Relaxed surfaces of Ba3Zr2S7 (Cmcm)

Miller indices refer to the conventional cell with roughly a = 3.9 Å, b = 12.7 Å, c = 24.5 Å. A slab's termination, or an adsorbate's site, needn't be the most stable one. Unless it was free, the lattice is the bulk crystal's, which may come from another functional.

A (131) slab (24 Ba, 56 S and 16 Zr atoms), relaxed in r2SCAN+rVV10:
96
Lattice="8.658 0 0 2.6516 24.6407 0 0 0 26.6849" pbc="T T F"
S 8.797 5.519 7.877
Ba 5.755 5.483 8.025
S 3.048 3.56 8.119
S 1.061 0.637 8.311
S 5.316 12.904 8.314
Ba 2.307 13.156 8.358
Ba 4.132 0.759 8.499
S 6.728 2.571 8.591
Zr 0.69 3.067 8.58
S 3.13 7.343 8.598
S 8.335 14.754 8.915
Zr 9.425 7.699 9.076
S 6.823 8.145 9.245
S 1.206 10.2 9.265
Zr 5.917 15.001 9.433
Ba 2.557 22.425 9.363
S 8.45 20.53 9.534
Ba 4.441 10.032 9.616
S 3.392 15.636 9.673
S 6.42 17.578 9.709
S 5.658 22.554 9.714
Ba 9.585 17.583 9.93
S 3.48 19.592 10.09
Zr 6.049 20.088 10.073
Ba 3.169 5.129 10.862
S 0.578 3.163 11.025
Zr 6.651 2.557 11.124
S 6.253 5.1 11.058
Ba 8.417 12.523 11.119
S 7.174 0.099 11.193
S 4.155 2.126 11.39
S 9.277 7.036 11.448
S 2.976 12.385 11.396
Ba 1.72 0.208 11.544
Zr 6.681 7.522 11.698
S 5.897 14.356 11.788
S 4.18 7.913 12.087
Zr 3.23 14.816 12.092
Ba 8.456 22.102 12.237
S 7.107 9.92 12.351
S 9.447 15.236 12.432
S 5.971 20.104 12.498
Ba 1.724 9.753 12.613
Zr 3.273 19.69 12.633
S 3.044 22.196 12.646
S 3.883 17.196 12.807
Ba 6.987 17.145 12.917
S 9.494 19.166 12.887
S 6.577 2.789 13.798
Ba 9.084 4.81 13.768
S 3.53 4.759 13.878
S 7.021 24.399 14.039
Zr 4.14 2.265 14.052
Ba 5.689 12.202 14.072
S 1.442 1.851 14.187
S 6.624 6.718 14.253
S 8.965 12.035 14.334
Ba 10.267 24.493 14.448
Zr 4.183 7.139 14.593
S 3.234 14.041 14.598
S 1.516 7.599 14.897
Zr 9.391 14.432 14.987
Ba 5.694 21.746 15.141
S 6.795 14.919 15.237
S 4.437 9.57 15.289
S 3.258 19.829 15.295
S 8.897 21.856 15.492
Ba 7.654 9.431 15.566
S 9.819 16.855 15.627
Zr 9.42 19.397 15.561
S 6.835 18.791 15.66
Ba 4.244 16.825 15.823
Zr 1.364 1.866 16.612
S 3.933 2.363 16.595
Ba 6.486 4.372 16.755
S 0.993 4.376 16.976
S 4.021 6.318 17.012
S 4.407 24.041 16.971
Ba 2.972 11.922 17.069
S 7.621 1.425 17.151
Zr 1.496 6.954 17.252
Ba 7.508 24.17 17.322
S 6.208 11.755 17.42
S 9.248 13.81 17.44
Zr 6.647 14.255 17.609
S 7.737 7.2 17.77
S 4.283 14.611 18.087
Zr 6.723 18.887 18.105
S 9.343 19.383 18.094
Ba 3.281 21.195 18.186
Ba 5.106 8.799 18.327
S 2.097 9.051 18.371
S 6.352 21.318 18.374
S 4.365 18.394 18.566
Ba 10.316 16.471 18.66
S 7.274 16.436 18.808

A (001) slab (6 Ba, 14 S and 4 Zr atoms), relaxed in r2SCAN+rVV10:
24
Lattice="3.9121 0 0 1.9561 6.366 0 0 0 37.9248" pbc="T T F"
S 3.912 5.236 7.961
Ba 3.912 1.131 8.222
S 1.956 2.851 9.943
Zr 3.912 4.56 10.341
S 1.956 6.175 10.923
S 3.912 3.898 12.842
Ba 1.956 1.48 12.865
S 1.956 6.202 14.841
Zr 3.912 4.559 15.313
S 1.956 2.865 15.705
Ba 3.912 1.319 17.622
S 3.912 5.042 17.787
S 1.956 1.324 20.138
Ba 1.956 5.046 20.303
S 3.912 3.501 22.22
Zr 1.956 1.807 22.612
S 3.912 0.164 23.084
S 1.956 2.468 25.083
Ba 3.912 4.886 25.06
S 3.912 0.191 27.002
Zr 1.956 1.806 27.584
S 3.912 3.515 27.981
Ba 1.956 5.235 29.703
S 1.956 1.13 29.964

A (134) slab (24 Ba, 56 S and 16 Zr atoms), relaxed in r2SCAN+rVV10 with the first 37 atoms held:
96
Lattice="8.658 0 0 1.9482 27.0421 0 0 0 25.873" pbc="T T F"
Ba 4.323 7.027 11.141
S 9.148 15.286 11.12
Ba 3.604 15.196 11.311
S 0.577 3.718 11.65
S 2.58 18.181 11.67
S 8.586 11.791 11.845
Zr 8.664 17.714 11.769
S 6.132 17.141 11.86
S 6.358 22.979 11.895
Zr 6.704 4.014 12.15
Ba 5.039 20.083 12.13
Zr 6.012 12.013 12.267
Ba 9.626 22.986 12.287
S 8.307 20.09 12.522
S 4.13 4.236 12.572
Zr 6 25.355 12.648
S 8.532 25.929 12.557
S 3.427 24.888 12.746
S 3.481 12.309 12.767
Ba 0.454 0.831 13.106
S 3.569 0.741 13.297
Ba 8.394 9 13.276
S 7.061 6.11 13.499
S 3.004 8.694 13.521
Ba 1.671 5.803 13.744
S 6.496 14.062 13.723
Ba 9.611 13.972 13.914
S 6.584 2.495 14.253
S 8.586 16.957 14.273
S 5.935 10.567 14.448
Zr 6.012 16.49 14.372
S 3.481 15.917 14.463
S 3.706 21.755 14.498
Ba 2.387 18.86 14.733
Zr 4.052 2.79 14.753
Zr 3.361 10.789 14.87
Ba 6.974 21.762 14.89
S 8.444 5.668 7.409
Ba 5.822 4.151 7.906
S 8.042 11.542 8.002
Ba 5.015 11.741 8.051
S 4.356 8.81 8.325
S 3.336 16.729 8.412
Ba 7.368 8.507 8.612
Ba 6.298 16.819 8.767
S 3.001 4.73 9.03
S 5.198 19.645 9.082
S 9.031 24.348 9.232
S 2.405 12.971 9.276
S 8.851 18.452 9.28
Zr 2.776 18.889 9.349
Ba 7.889 21.362 9.477
Zr 0.716 5.348 9.621
Ba 3.47 24.389 9.591
Zr 8.676 13.076 9.808
S 2.355 21.386 9.918
S 0.381 0.168 10.015
S 6.155 2.127 10.223
S 6.749 5.64 10.206
S 6.118 13.667 10.177
S 6.02 26.11 10.177
Zr 8.62 26.547 10.224
Ba 3.085 2.009 10.532
Ba 2.672 10.22 10.599
S 1.094 7.487 10.733
S 5.879 9.888 11.074
S 1.419 3.057 15.145
S 0.816 11.105 15.241
S 5.597 18.901 15.19
S 9.492 23.815 15.205
Zr 3.572 24.121 15.2
S 5.959 24.724 15.175
Ba 5.427 7.748 15.807
S 2.669 26.474 15.886
S 4.321 4.943 15.973
S 8.658 7.377 16.159
S 3.822 12.854 16.334
Ba 7.375 4.369 16.478
Ba 6.887 12.688 16.666
Ba 8.275 26.514 16.656
Zr 3.346 15.253 16.789
Zr 1.556 1.421 16.927
S 5.927 15.73 16.856
S 4.012 1.54 17.037
S 9.634 14.619 17.015
S 9.341 20.445 17.026
Zr 0.87 9.455 17.068
S 3.337 9.537 17.137
Ba 8.472 17.34 17.44
Zr 9.701 22.833 17.394
Ba 4.045 20.335 17.545
S 2.87 17.572 17.718
S 3.408 23.379 17.725
S 8.359 2.019 18.244
S 7.948 10.351 18.498
S 7.991 23.957 18.484

A (130) slab (24 Ba, 56 S and 16 Zr atoms), relaxed in r2SCAN+rVV10:
96
Lattice="8.658 0 0 0 24.4722 0 0 0 26.2137" pbc="T T F"
S 2.588 13.592 7.865
Ba 8.256 13.814 7.934
Ba 8.256 22.894 7.934
S 2.588 23.117 7.865
S 5.605 15.455 8.303
S 5.605 21.253 8.303
Ba 3.215 6.118 8.41
S 6.279 6.118 8.352
S 3.626 18.354 8.714
S 0.55 4.158 8.759
S 0.55 8.078 8.759
Zr 3.188 15.795 8.776
Zr 3.188 20.914 8.776
S 0.641 16.436 8.979
Ba 6.782 18.354 8.998
S 0.641 20.273 8.979
S 7.26 1.252 9.178
Zr 6.848 3.759 9.241
Zr 6.848 8.477 9.241
S 7.26 10.984 9.178
S 4.247 3.313 9.318
S 4.247 8.923 9.318
Ba 1.843 1.372 9.489
Ba 1.843 10.864 9.489
Ba 5.75 13.543 10.765
Ba 5.75 23.165 10.765
S 0.311 13.417 11.051
S 0.311 23.291 11.051
Ba 0.582 6.118 11.246
S 3.195 15.434 11.194
S 3.195 21.274 11.194
S 3.665 6.118 11.461
Zr 0.527 15.914 11.457
Zr 0.527 20.794 11.457
S 6.686 4.15 11.666
S 6.686 8.086 11.666
Zr 4.08 3.628 11.839
Zr 4.08 8.608 11.839
S 6.734 16.385 11.762
S 6.734 20.323 11.762
S 1.169 18.354 11.936
Ba 4.24 18.354 11.991
S 4.479 1.17 12.215
S 1.584 3.203 12.164
S 1.584 9.033 12.164
S 4.479 11.066 12.215
Ba 7.772 1.309 12.521
Ba 7.772 10.927 12.521
Ba 2.996 13.545 13.693
Ba 2.996 23.163 13.693
S 6.289 13.406 13.999
S 0.526 15.439 14.049
S 0.526 21.27 14.049
S 6.289 23.303 13.999
Ba 6.529 6.118 14.222
S 0.941 6.118 14.278
Zr 6.688 15.864 14.375
Zr 6.688 20.844 14.375
S 4.035 4.149 14.452
S 4.035 8.087 14.452
S 4.082 16.386 14.547
S 4.082 20.322 14.547
Zr 1.583 3.678 14.757
Zr 1.583 8.558 14.757
S 7.103 18.354 14.753
S 7.573 3.198 15.02
S 7.573 9.038 15.02
Ba 1.528 18.354 14.967
S 1.799 1.181 15.163
S 1.799 11.055 15.163
Ba 5.018 1.307 15.448
Ba 5.018 10.929 15.448
Ba 0.268 13.608 16.724
Ba 0.268 23.1 16.724
S 6.522 15.549 16.896
S 6.522 21.159 16.896
S 3.508 13.488 17.036
Zr 3.92 15.995 16.973
Zr 3.92 20.713 16.973
S 3.508 23.22 17.036
S 1.469 4.2 17.235
Ba 3.986 6.118 17.216
S 1.469 8.037 17.235
Zr 7.58 3.559 17.438
Zr 7.58 8.677 17.438
S 7.142 6.118 17.5
S 1.561 16.394 17.454
S 1.561 20.314 17.454
Ba 7.553 18.354 17.803
S 5.163 3.219 17.911
S 5.163 9.017 17.911
S 4.489 18.354 17.862
S 8.18 1.355 18.348
Ba 2.512 1.578 18.279
Ba 2.512 10.658 18.279
S 8.18 10.881 18.348

A (134) slab (24 Ba, 56 S and 16 Zr atoms), relaxed in r2SCAN+rVV10 with the first 37 atoms held:
96
Lattice="8.658 0 0 1.9482 27.0421 0 0 0 26.234" pbc="T T F"
S 3.932 1.271 11.481
S 5.935 15.733 11.501
Zr 3.361 15.267 11.599
S 3.283 9.343 11.675
S 9.487 14.693 11.691
S 9.713 20.531 11.725
Zr 1.401 1.566 11.981
Ba 8.394 17.636 11.96
Zr 0.709 9.565 12.097
Ba 4.323 20.538 12.118
S 7.485 1.788 12.403
S 3.004 17.642 12.353
S 3.229 23.481 12.387
Zr 9.355 22.907 12.479
S 6.836 9.861 12.597
S 6.781 22.441 12.577
Ba 5.757 25.425 12.937
Ba 3.09 6.552 13.106
S 8.872 25.335 13.128
S 1.758 3.662 13.33
S 6.359 6.246 13.351
Ba 5.026 3.355 13.575
S 1.193 11.614 13.553
Ba 4.308 11.525 13.744
S 1.281 0.047 14.084
S 3.283 14.509 14.104
Zr 9.367 14.043 14.203
S 0.632 8.12 14.278
S 6.836 13.469 14.294
S 7.061 19.307 14.328
Zr 7.407 0.342 14.584
Ba 5.742 16.412 14.563
Zr 6.716 8.341 14.701
Ba 1.671 19.314 14.721
S 4.833 0.564 15.006
S 9.01 16.419 14.956
S 9.236 22.257 14.99
Ba 8.161 9.587 7.54
S 2.538 9.293 7.654
S 7.691 6.655 8.007
S 6.737 14.293 8.204
S 5.752 2.263 8.451
Ba 1.989 6.434 8.573
Ba 1.062 14.393 8.624
S 8.575 17.209 8.903
S 5.629 10.441 9.03
S 3.589 16.057 9.08
S 3.783 21.891 9.099
Zr 6.147 16.458 9.179
Ba 2.603 18.924 9.31
Ba 6.878 21.928 9.421
S 1.457 2.952 9.478
Zr 3.259 10.625 9.605
Zr 3.872 2.891 9.709
S 5.753 18.937 9.794
S 5.752 24.766 9.872
S 9.326 11.107 9.986
S 9.422 23.689 10.013
Zr 3.376 24.115 10.061
Ba 7.538 4.388 10.188
Ba 8.508 26.67 10.207
Ba 6.133 7.801 10.504
S 2.907 26.633 10.459
S 4.416 5.09 10.554
S 3.679 12.892 10.663
Ba 6.823 12.715 10.931
S 0.571 7.306 11.041
Zr 6.775 21.594 15.029
S 4.163 8.66 15.065
S 4.104 21.344 15.079
Ba 8.712 5.28 15.514
S 6.182 24.044 15.784
Ba 3.112 24.257 15.784
S 7.694 2.415 15.875
S 3.319 4.924 15.987
S 7.163 10.386 16.17
Ba 2.112 1.956 16.337
Ba 1.576 10.254 16.503
Zr 6.696 12.833 16.621
S 9.311 13.285 16.667
S 4.315 12.219 16.799
S 4.342 18.063 16.819
Zr 6.905 26.058 16.827
Zr 4.221 7.009 16.89
S 9.37 25.954 16.896
S 6.683 7.046 16.957
Ba 3.195 15.014 17.261
Ba 7.483 17.992 17.396
Zr 3.958 20.52 17.391
S 6.517 20.933 17.534
S 6.279 15.1 17.571
S 1.537 19.742 17.775
Ba 9.087 22.492 18.194
S 5.127 26.77 18.163
S 2.707 7.935 18.361
S 3.394 22.664 18.409

A (133) slab (24 Ba, 56 S and 16 Zr atoms), relaxed in r2SCAN+rVV10 with the first 33 atoms held:
96
Lattice="8.658 0 0 -0.7034 25.9491 0 0 0 26.4924" pbc="T T F"
Ba 6.46 1.135 11.327
S 6.781 24.079 11.269
S 0.917 1.065 11.526
Ba 7.678 6.147 11.463
S 3.004 19.282 11.527
S 3.283 10.957 11.685
Zr 0.709 11.22 12.083
S 3.932 2.906 12.301
S 6.836 11.565 12.551
Zr 1.401 3.25 12.769
S 7.485 3.513 13.167
S 1.193 13.405 13.326
S 7.061 21.137 13.326
Ba 3.09 8.324 13.389
Ba 4.308 13.335 13.525
S 3.283 16.341 13.583
S 6.359 8.043 13.664
Zr 0.709 15.886 13.728
Ba 1.671 21.183 13.715
S 0.577 24.138 13.688
Ba 5.742 18.28 13.85
Zr 6.704 23.577 13.837
S 1.758 5.47 13.901
S 6.836 15.325 13.877
Ba 3.809 0.179 14.04
S 4.13 23.122 13.981
S 6.924 0.109 14.239
Ba 5.026 5.19 14.176
S 0.352 18.326 14.239
S 0.632 10.001 14.398
Zr 6.716 10.264 14.796
S 1.281 1.949 15.014
S 4.184 10.608 15.264
Ba 8.219 10.669 7.63
S 2.586 10.372 7.786
S 6.737 15.551 7.764
S 3.707 23.251 7.885
Ba 1.071 15.667 8.148
Ba 6.785 23.302 8.133
S -0.081 18.508 8.152
S 6.365 0.203 8.332
Ba 2.614 20.253 8.339
S 7.693 7.857 8.408
S 3.435 2.179 8.496
S 3.604 17.387 8.465
Zr 6.157 17.764 8.587
S 0.692 25.097 8.589
Ba 0.389 2.131 8.669
Zr 3.31 25.551 8.656
S 5.758 20.328 8.844
S 5.644 11.786 8.932
Ba 1.974 7.558 8.96
Zr 3.272 12.003 9.493
S 6.409 3.796 9.693
S 0.692 12.554 9.824
Zr 4.057 4.022 10.132
S 3.67 14.392 10.332
S 1.45 4.494 10.424
Ba 6.036 9.242 10.612
Ba 6.816 14.198 10.602
S 1.17 22.117 10.6
S 4.37 6.472 10.888
Zr 3.305 16.855 11.038
S 5.969 17.22 10.974
Ba 4.373 22.114 10.98
S 0.806 16.32 11.146
Ba -0.209 19.332 11.109
Zr 0.632 24.515 11.064
S 3.219 25.114 11.069
S 0.589 8.909 11.254
Zr 7.525 2.461 15.502
S 4.863 2.585 15.818
S 7.169 12.448 16.046
S 4.347 20.112 16.035
Ba 0.324 7.5 16.277
Zr 6.708 14.926 16.252
S 0.655 15.366 16.261
Zr 3.992 22.511 16.314
S 3.495 6.878 16.406
Ba 1.563 12.32 16.386
S 6.493 23.091 16.428
S 7.814 4.634 16.527
S 4.327 14.303 16.52
Ba 7.533 20.17 16.485
Ba 3.204 17.091 16.696
S 1.563 22.078 16.728
Ba 0.24 25.013 16.788
S 6.288 17.283 16.959
Ba 2.226 3.984 17.116
Zr 4.225 9.06 17.144
S 3.381 24.979 17.068
S 6.685 9.233 17.224
Zr 5.107 1.136 17.76
S 7.564 1.248 17.814
S 2.347 9.851 18.295
S 3.591 2.161 19.183

A (132) slab (24 Ba, 56 S and 16 Zr atoms), relaxed in r2SCAN+rVV10 with the first 36 atoms held:
96
Lattice="8.658 0 0 -3.3549 25.1393 0 0 0 28.2124" pbc="T T F"
S 0.829 17.806 11.875
S 3.004 20.829 11.912
Zr 4.052 5.683 12.077
Ba 5.742 10.794 12.146
S 1.478 5.987 12.444
S 0.352 10.544 12.449
S 4.41 8.012 12.963
S 3.283 12.57 12.968
Ba -0.98 7.763 13.266
Zr 0.709 12.874 13.335
S 3.932 0.75 13.537
S -1.597 22.867 13.5
Zr 1.401 0.208 13.745
Ba 6.46 2.767 13.672
S 6.836 13.267 13.763
S 0.917 2.718 13.877
Ba 1.671 22.955 13.883
S 4.13 24.911 13.938
S 1.193 15.18 14.335
S 3.283 18.127 14.274
Ba 5.742 20.083 14.33
S 3.932 4.632 14.449
Ba 4.308 15.132 14.54
Zr 0.709 17.69 14.467
S -1.822 17.148 14.675
S 0.352 20.171 14.712
Zr 1.401 5.024 14.877
Ba 3.09 10.135 14.946
S 7.485 5.329 15.244
S 6.359 9.886 15.249
S 1.758 7.354 15.763
S 0.632 11.911 15.768
Ba 5.026 7.105 16.067
Zr 6.716 12.216 16.135
S 1.281 0.092 16.337
S 4.41 22.209 16.3
S 0.424 2.415 7.935
S 3.939 24.502 7.915
S 6.186 4.24 8.026
Ba -1.757 24.911 7.951
Ba 3.148 4.228 8.147
S 4.18 1.255 8.354
Zr 6.733 1.709 8.414
S 0.495 5.971 8.959
S 2.689 11.447 9.36
Zr 6.788 6.245 9.479
Ba -0.324 11.658 9.468
S 4.203 6.66 9.706
S 7.222 8.693 10.042
S 5.713 13.206 10.174
Ba 1.819 8.443 10.374
Zr 3.29 13.425 10.669
S 1.031 23.555 10.713
S 6.589 1.445 10.847
Ba 4.11 23.568 10.834
Zr 3.971 0.829 10.934
Ba 0.536 3.449 10.907
S 0.763 13.986 11.035
S 1.441 0.366 11.073
S 3.598 3.39 11.097
S 3.785 15.915 11.244
S 5.801 18.848 11.435
Ba -0.118 20.677 11.542
Ba -1.713 15.853 11.594
S 6.629 5.249 11.74
Zr 3.39 18.351 11.87
Zr 4.024 24.686 16.342
S 4.139 12.649 16.473
Ba 3.823 2.045 16.619
Ba -1.127 22.361 16.671
S 1.612 24.19 16.777
S 6.983 1.984 16.968
S -1.488 14.508 17.116
S 0.669 17.532 17.14
S 1.347 3.913 17.178
Ba 1.574 14.45 17.305
Zr -1.861 17.07 17.279
S 4.179 16.453 17.365
Ba 3.303 19.47 17.378
Zr 7.478 4.474 17.543
S -2.276 19.482 17.5
Ba 0.291 9.456 17.839
S 5.055 4.692 18.039
S 3.546 9.206 18.17
S 6.565 11.239 18.506
Ba 2.434 6.241 18.744
Zr 3.981 11.653 18.733
S -0.579 6.451 18.853
S 1.615 11.928 19.253
Zr 4.036 16.189 19.799
S -2.07 16.643 19.859
Ba -1.038 13.67 20.065
S 4.582 13.659 20.186
S 1.687 15.484 20.278
Ba 0.512 18.127 20.261
S 3.474 18.536 20.297

A (132) slab (36 Ba, 84 S and 24 Zr atoms), relaxed in r2SCAN+rVV10 with the first 36 atoms held:
144
Lattice="8.658 0 0 -3.3549 25.1393 0 0 0 33.8127" pbc="T T F"
S -1.822 17.148 14.675
S 0.352 20.171 14.712
Zr 1.401 5.024 14.877
Ba 3.09 10.135 14.946
S 7.485 5.329 15.244
S 6.359 9.886 15.249
S 1.758 7.354 15.763
S 0.632 11.911 15.768
Ba 5.026 7.105 16.067
Zr 6.716 12.216 16.135
S 1.281 0.092 16.337
S 4.41 22.209 16.3
Ba 3.809 2.108 16.472
Zr 4.052 24.689 16.545
S 4.184 12.609 16.563
S 6.924 2.06 16.677
Ba -0.98 22.297 16.683
S 1.478 24.253 16.738
S -1.459 14.522 17.135
S 0.632 17.468 17.074
Ba 3.09 19.425 17.13
S 1.281 3.973 17.25
Ba 1.656 14.474 17.341
Zr -1.942 17.032 17.267
S 4.184 16.49 17.476
S -2.299 19.512 17.512
Zr 7.407 4.366 17.677
Ba 0.439 9.477 17.746
S 4.833 4.671 18.045
S 3.707 9.228 18.049
S -0.894 6.696 18.563
S 6.638 11.253 18.568
Ba 2.375 6.447 18.867
Zr 4.064 11.558 18.935
S 1.758 21.551 19.101
S 3.932 24.573 19.137
S 3.919 24.552 7.909
Ba -1.783 24.964 7.944
S 0.403 2.468 7.961
S 6.163 4.292 8.022
Ba 3.125 4.266 8.163
S 4.159 1.296 8.354
Zr 6.712 1.756 8.419
S 0.487 5.992 8.991
S 2.67 11.484 9.335
Ba -0.333 11.72 9.428
Zr 6.775 6.275 9.487
S 4.182 6.709 9.72
S 7.223 8.74 9.988
S 5.699 13.222 10.174
Ba 1.797 8.497 10.334
Zr 3.279 13.41 10.713
S 1.024 23.579 10.714
S 6.566 1.485 10.845
Ba 4.091 23.602 10.837
Zr 3.962 0.857 10.932
Ba 0.513 3.488 10.948
S 1.427 0.394 11.061
S 3.579 3.428 11.11
S 0.753 14.02 11.052
S 3.78 15.907 11.302
S 5.798 18.85 11.448
Ba -1.731 15.885 11.532
Ba -0.102 20.685 11.513
S 6.615 5.299 11.747
S 0.836 17.815 11.917
Zr 3.392 18.333 11.947
S 2.984 20.798 11.89
Zr 4.016 5.73 12.069
Ba 5.799 10.752 12.101
S 0.352 10.596 12.393
S 1.507 6.069 12.481
S 4.456 8.049 12.999
S 3.273 12.519 12.984
Ba -0.915 7.813 13.277
Zr 0.611 12.917 13.351
S 3.892 0.767 13.522
S -1.536 22.855 13.476
Zr 1.367 0.182 13.71
Ba 6.434 2.773 13.711
S 6.808 13.302 13.748
S 0.907 2.705 13.906
Ba 1.681 22.976 13.873
S 4.127 24.885 13.904
Ba 5.787 20.132 14.3
S 1.245 15.182 14.373
S 3.321 18.086 14.362
S 3.921 4.641 14.474
Ba 4.334 15.111 14.513
Zr 0.636 17.672 14.468
Ba 1.131 1.471 19.3
S 1.544 11.941 19.339
Zr 1.474 24.05 19.345
S 4.22 1.4 19.44
Ba 4.981 21.59 19.513
S -1.211 23.635 19.451
S 4.558 13.877 19.906
S -2.017 16.836 19.909
Ba 0.43 18.746 19.939
S 7.316 3.28 20.065
Ba -0.969 13.809 20.102
Zr 4.098 16.4 20.102
S 1.573 15.815 20.291
S 3.646 18.867 20.337
Zr 4.854 3.665 20.462
Ba 6.38 8.769 20.535
S 2.192 4.063 20.829
S 1.009 8.533 20.814
S 3.958 10.513 21.332
S 5.113 5.986 21.419
Ba -0.334 5.83 21.712
Zr 1.45 10.852 21.744
S -0.874 20.923 21.923
Zr -1.282 23.389 21.866
S 1.275 23.906 21.896
S -1.15 11.283 22.066
Ba 7.197 0.697 22.28
Ba 2.212 21.037 22.299
S 4.97 22.872 22.365
S 1.685 0.675 22.51
S 1.886 13.154 22.703
S 4.712 2.562 22.761
S 4.038 16.188 22.751
Ba 4.952 13.094 22.865
Zr 1.503 15.725 22.881
S -1.101 15.097 22.968
Ba -1.981 18.12 22.976
Zr 2.186 3.172 23.1
S 1.086 18.143 23.099
Ba 3.668 8.085 23.478
S -0.234 3.36 23.638
S 6.9 7.842 23.824
S 1.283 9.873 24.092
Zr -1.31 10.307 24.325
Ba 5.798 4.862 24.385
S 2.795 5.098 24.477
S 4.978 10.59 24.821
Zr -1.247 14.826 25.394
S 1.306 15.286 25.458
Ba 2.34 12.316 25.65
S -0.698 12.29 25.791
S 5.062 14.114 25.851
Ba 3.893 16.757 25.869
S -1.809 17.17 25.904

A (113) slab (24 Ba, 56 S and 16 Zr atoms), relaxed in r2SCAN+rVV10 with the first 58 atoms held:
96
Lattice="6.6597 0 0 -3.2125 26.9212 0 0 0 32.5266" pbc="T T F"
Zr 3.205 1.197 12.199
S 2.157 7.027 12.267
S -2.157 20.408 12.441
S 2.935 17.162 12.673
S 5.347 5.836 12.799
S 0.164 14.851 12.929
S 2.576 3.526 13.055
S 1.008 0.28 13.287
S 3.354 13.661 13.461
Zr 2.306 19.491 13.529
S 0.692 11.249 13.707
Ba 2.407 24.868 13.777
Ba -0.324 3.045 14.105
Zr 3.205 5.694 14.261
Ba 0.109 8.179 14.354
S 1.842 21.796 14.428
S 4.198 0.654 14.537
S 0.164 18.476 14.59
S -0.692 24.254 14.699
Ba 4.252 10.95 14.773
Zr 1.157 13.435 14.866
Ba 4.686 16.085 15.023
S 3.669 7.881 15.42
Ba -1.258 21.183 15.351
Zr -1.157 26.56 15.599
S 1.008 5.469 15.666
S 3.354 18.85 15.84
S 1.785 15.603 16.073
S 4.198 4.278 16.198
S -0.985 13.293 16.328
S 1.427 1.968 16.454
S 3.306 25.643 16.687
S 2.205 12.102 16.861
Zr 1.157 17.932 16.928
S -0.457 9.69 17.106
Ba 1.258 23.309 17.176
Ba 5.186 1.486 17.504
Zr 2.056 4.136 17.66
Ba 5.62 6.621 17.753
S 0.692 20.238 17.828
S -0.164 26.016 17.936
S -0.985 16.917 17.99
S -1.842 22.696 18.098
Ba 3.103 9.392 18.173
Zr 0.008 11.877 18.266
Ba 3.537 14.526 18.422
Ba 4.252 19.624 18.75
S 2.52 6.322 18.82
Zr -2.306 25.001 18.998
S -0.142 3.91 19.065
S 2.205 17.291 19.239
S 0.636 14.045 19.472
S 3.049 2.72 19.598
S 4.525 11.735 19.728
S 0.278 0.409 19.853
S 2.157 24.084 20.086
S 1.056 10.544 20.26
Zr 0.008 16.374 20.327
S 5.539 2.008 7.702
Zr 4.176 3.073 9.243
S 3.737 5.476 9.286
S -0.175 7.585 9.697
Ba 3.258 26.913 9.805
S 2.173 1.88 9.862
S 4.303 15.364 10.126
S 1.724 12.904 10.24
Ba 0.922 4.829 10.55
Zr 4.518 7.262 10.999
Ba 1.469 9.948 10.956
Ba -1.203 12.795 11.084
S 5.373 2.399 11.251
S 1.252 19.916 11.329
S 0.772 25.863 11.254
Zr 2.434 14.904 11.58
Ba -0.901 17.791 11.551
S 4.561 9.656 11.752
Ba -0.049 22.428 11.93
Ba 0.049 22.064 20.596
S 5.311 7.915 20.775
Zr 0.778 2.667 20.946
Ba 0.901 26.701 20.976
S -1.252 24.576 21.197
S 4.499 15.172 21.276
S -0.772 18.629 21.273
Ba 4.416 4.776 21.442
Zr 5.354 10.309 21.527
Ba 1.743 7.623 21.571
Ba 2.29 12.742 21.977
S 1.488 4.667 22.286
S 5.569 2.207 22.401
S 1.04 15.691 22.665
Ba 3.402 17.579 22.721
S 3.387 9.986 22.829
S -0.525 12.094 23.241
Zr -0.963 14.498 23.283
S 4.333 15.563 24.825

A (133) slab (24 Ba, 56 S and 16 Zr atoms), relaxed in r2SCAN+rVV10 with the first 44 atoms held:
96
Lattice="8.658 0 0 -0.7034 25.9491 0 0 0 26.9004" pbc="T T F"
S 1.478 4.47 11.478
S 3.844 14.362 11.637
S 1.055 22.094 11.637
Ba 5.742 9.28 11.7
Ba 6.959 14.291 11.836
S 5.935 17.297 11.895
S 0.352 9 11.975
Zr 3.361 16.843 12.04
Ba 4.323 22.14 12.027
S 3.229 25.095 12
Zr 0.697 24.533 12.148
S 4.41 6.427 12.213
S 0.829 16.281 12.188
Ba -0.264 19.236 12.161
S 6.781 24.079 12.293
Ba 6.46 1.135 12.351
Ba 7.678 6.147 12.487
S 0.917 1.065 12.55
S 3.004 19.282 12.551
S 3.283 10.957 12.709
Zr 0.709 11.22 13.107
S 3.932 2.906 13.326
S 6.836 11.565 13.575
Zr 1.401 3.25 13.793
S 7.485 3.513 14.191
S 7.061 21.137 14.35
Ba 3.09 8.324 14.413
S 1.193 13.405 14.35
Ba 4.308 13.335 14.549
S 3.283 16.341 14.608
S 6.359 8.043 14.688
Ba 1.671 21.183 14.739
S 0.577 24.138 14.712
Zr 0.709 15.886 14.752
S 1.758 5.47 14.925
S 6.836 15.325 14.901
Ba 5.742 18.28 14.874
Zr 6.704 23.577 14.861
S 4.13 23.122 15.006
Ba 3.809 0.179 15.064
Ba 5.026 5.19 15.2
S 6.924 0.109 15.263
S 0.352 18.326 15.264
S 0.632 10.001 15.422
S 7.963 4.199 7.381
S 4.037 5.271 8.676
Zr 6.498 5.298 8.78
S 6.691 15.501 8.829
S 3.76 23.122 8.876
S 2.741 10.236 9.012
Ba -0.274 10.478 9.086
Ba 0.981 15.695 9.118
S -0.117 18.502 9.145
Ba 6.87 23.229 9.214
S 6.406 0.131 9.36
Ba 2.587 20.22 9.405
Ba 0.437 2.098 9.461
S 7.466 7.447 9.45
S 3.555 17.309 9.479
Zr 6.126 17.764 9.518
S 0.734 25.048 9.614
Zr 3.351 25.417 9.602
S 3.533 1.998 9.719
Ba 2.118 7.284 9.9
S 5.717 20.292 9.86
S 5.749 11.844 10.031
Zr 3.372 12.064 10.556
S 6.544 3.842 10.753
S 0.817 12.64 10.87
Zr 3.933 4.049 10.985
Zr 6.836 10.422 15.915
S 1.293 1.83 16.031
S 4.224 10.628 16.147
Zr 7.396 2.406 16.344
S 5.019 2.626 16.869
Ba -0.008 7.186 17
S 4.348 20.127 17.04
S 7.235 12.472 17.181
Zr 6.714 15.002 17.298
S 0.673 15.372 17.287
Ba 1.673 12.372 17.44
Zr 3.939 22.655 17.383
S 6.51 23.111 17.421
S 3.302 7.023 17.45
S 4.362 14.339 17.54
Ba 7.478 20.2 17.495
Ba 3.195 17.19 17.687
Ba 2.384 3.992 17.814
S 1.523 21.917 17.755
Ba 0.425 24.724 17.783
S 8.027 4.234 17.888
S 6.305 17.298 18.025
Zr 4.271 9.172 18.12
S 3.374 24.918 18.071
S 6.732 9.199 18.224
S 2.805 10.271 19.519
